Relaxed structures: F-43m ZnSe(100) on I-42m Cu2ZnGeSe4(001)

2 cells of ZnSe(100) on 1 of Cu2ZnGeSe4(001), with [001] along [100]; the film is strained by −1.5% and −1.5% in the plane and +1.8% along its normal. The learned potential PET-MAD placed the film on the substrate, for up to three pairs of terminations. DFT then relaxed up to 6 Å on each side of the interface, with the rest of the substrate held and the rest of the film rigid, and the same atoms of each slab alone.

The interface (8 Cu, 4 Ge, 30 Se and 18 Zn atoms), relaxed in r2SCAN+rVV10:
60
Lattice="5.5615 0 0 0 5.5615 0 0 0 53.76" pbc="T T F"
Cu 2.776 0.016 6.881
Se 4.402 1.509 7.07
Se 1.171 4.062 7.071
Zn 2.779 2.779 8.482
Ge 5.56 5.56 8.542
Se 1.375 1.36 9.98
Se 4.185 4.201 9.98
Cu 2.781 0 11.322
Cu 0 2.781 11.322
Se 4.144 1.417 12.666
Se 1.417 4.144 12.666
Zn 0 0 14.106
Ge 2.781 2.781 14.106
Se 1.417 1.417 15.545
Se 4.144 4.144 15.545
Cu 2.781 0 16.89
Cu 0 2.781 16.89
Se 4.198 1.363 18.234
Se 1.363 4.198 18.234
Ge 0 0 19.674
Zn 2.781 2.781 19.674
Se 1.363 1.363 21.113
Se 4.198 4.198 21.113
Cu 2.781 0 22.464
Cu 0.001 2.781 22.453
Se 4.144 1.428 23.8
Se 1.418 4.136 23.801
Zn 0.002 0.003 25.223
Ge 2.784 2.784 25.256
Se 1.387 1.423 26.676
Se 4.18 4.144 26.676
Cu 0.003 2.783 28.076
Zn 2.784 0.003 28.204
Se 4.224 1.412 29.461
Se 1.344 4.155 29.461
Zn 0.002 0.002 30.92
Zn 2.783 2.783 30.875
Se 1.4 1.399 32.33
Se 4.166 4.165 32.33
Zn 2.781 0 33.761
Zn 0.001 2.781 33.761
Se 4.171 1.39 35.194
Se 1.39 4.171 35.194
Zn 0 0 36.63
Zn 2.781 2.78 36.63
Se 1.39 1.39 38.066
Se 4.171 4.171 38.066
Zn 2.781 0 39.502
Zn 0 2.78 39.502
Se 4.171 1.39 40.938
Se 1.39 4.171 40.938
Zn 0 0 42.374
Zn 2.781 2.78 42.374
Se 1.381 1.383 43.809
Se 4.177 4.181 43.808
Zn 2.778 0 45.26
Zn 5.558 2.781 45.258
Se 3.985 1.576 46.746
Se 1.578 3.981 46.746
Zn 5.557 5.553 46.882

The strained slab of F-43m ZnSe(100) alone (14 Se and 14 Zn atoms), relaxed in r2SCAN+rVV10:
28
Lattice="5.5615 0 0 0 5.5615 0 0 0 30.72" pbc="T T F"
Zn 2.78 0.002 6.547
Se 4.357 1.578 6.683
Se 1.203 3.984 6.684
Zn 2.778 2.779 8.169
Zn 5.557 5.559 8.168
Se 1.4 1.374 9.622
Se 4.157 4.181 9.623
Zn 0 2.779 11.043
Zn 2.781 5.561 11.065
Se 4.171 1.389 12.485
Se 1.39 4.17 12.485
Zn 2.781 2.779 13.921
Zn 0 5.56 13.921
Se 1.39 1.389 15.357
Se 4.171 4.17 15.357
Zn 0 2.779 16.793
Zn 2.781 5.56 16.793
Se 4.171 1.389 18.229
Se 1.39 4.17 18.229
Zn 2.781 2.779 19.665
Zn 0 5.56 19.665
Se 1.38 1.382 21.101
Se 4.177 4.18 21.099
Zn 5.558 2.78 22.549
Zn 2.778 5.56 22.551
Se 3.984 1.575 24.037
Se 1.578 3.98 24.037
Zn 5.557 5.552 24.173

The interface (8 Cu, 4 Ge, 30 Se and 18 Zn atoms), relaxed in r2SCAN+rVV10:
60
Lattice="5.5615 0 0 0 5.5615 0 0 0 56" pbc="T T F"
Cu 2.776 0.016 6.576
Se 4.402 1.509 6.766
Se 1.171 4.062 6.766
Zn 2.779 2.779 8.177
Ge 5.56 5.56 8.238
Se 1.375 1.36 9.675
Se 4.185 4.201 9.675
Cu 2.781 0 11.017
Cu 0 2.781 11.017
Se 4.144 1.417 12.362
Se 1.417 4.144 12.362
Zn 0 0 13.801
Ge 2.781 2.781 13.801
Se 1.417 1.417 15.24
Se 4.144 4.144 15.24
Cu 2.781 0 16.585
Cu 0 2.781 16.585
Se 4.198 1.363 17.93
Se 1.363 4.198 17.93
Ge 0 0 19.369
Zn 2.781 2.781 19.369
Se 1.363 1.363 20.808
Se 4.198 4.198 20.808
Cu 5.56 2.779 22.147
Cu 2.78 0 22.167
Se 4.155 1.42 23.492
Se 1.397 4.145 23.494
Ge 2.773 2.783 24.923
Zn 5.557 5.557 24.985
Se 1.581 1.306 26.385
Se 4.01 4.222 26.387
Cu 5.328 2.48 27.119
Se 4.257 1.21 28.876
Zn 0.075 0.444 30.565
Zn 3.49 2.575 30.575
Se 1.747 1.498 31.937
Se 4.558 4.253 31.929
Zn 3.102 0.039 33.363
Zn 0.349 2.857 33.409
Se 4.501 1.443 34.804
Se 1.736 4.24 34.827
Zn 0.341 0.064 36.251
Zn 3.122 2.845 36.251
Se 1.731 1.454 37.687
Se 4.512 4.235 37.687
Zn 3.122 0.064 39.123
Zn 0.341 2.845 39.123
Se 4.512 1.454 40.559
Se 1.731 4.235 40.559
Zn 0.341 0.064 41.995
Zn 3.122 2.845 41.995
Se 1.731 1.454 43.431
Se 4.512 4.235 43.431
Zn 3.133 0.049 44.86
Zn 0.326 2.857 44.862
Se 4.509 1.453 46.314
Se 1.733 4.233 46.313
Zn 0.679 0.398 47.664
Zn 2.787 2.506 47.668
Se 1.726 1.46 49.401

The strained slab of F-43m ZnSe(100) alone (14 Se and 14 Zn atoms), relaxed in r2SCAN+rVV10:
28
Lattice="5.5615 0 0 0 5.5615 0 0 0 33.6" pbc="T T F"
Se 4.509 1.448 6.504
Zn 5.556 0.416 8.257
Zn 3.477 2.495 8.257
Se 1.735 1.455 9.614
Se 4.517 4.235 9.614
Zn 3.106 0.044 11.061
Zn 0.363 2.863 11.062
Se 4.517 1.453 12.482
Se 1.736 4.234 12.507
Zn 0.347 0.063 13.926
Zn 3.128 2.844 13.926
Se 1.737 1.454 15.362
Se 4.518 4.235 15.362
Zn 3.128 0.063 16.798
Zn 0.347 2.844 16.798
Se 4.518 1.454 18.234
Se 1.737 4.235 18.234
Zn 0.347 0.063 19.67
Zn 3.128 2.844 19.67
Se 1.737 1.454 21.106
Se 4.518 4.235 21.106
Zn 3.139 0.048 22.536
Zn 0.332 2.856 22.538
Se 4.515 1.453 23.989
Se 1.739 4.232 23.989
Zn 0.685 0.397 25.34
Zn 2.793 2.505 25.344
Se 1.732 1.46 27.076
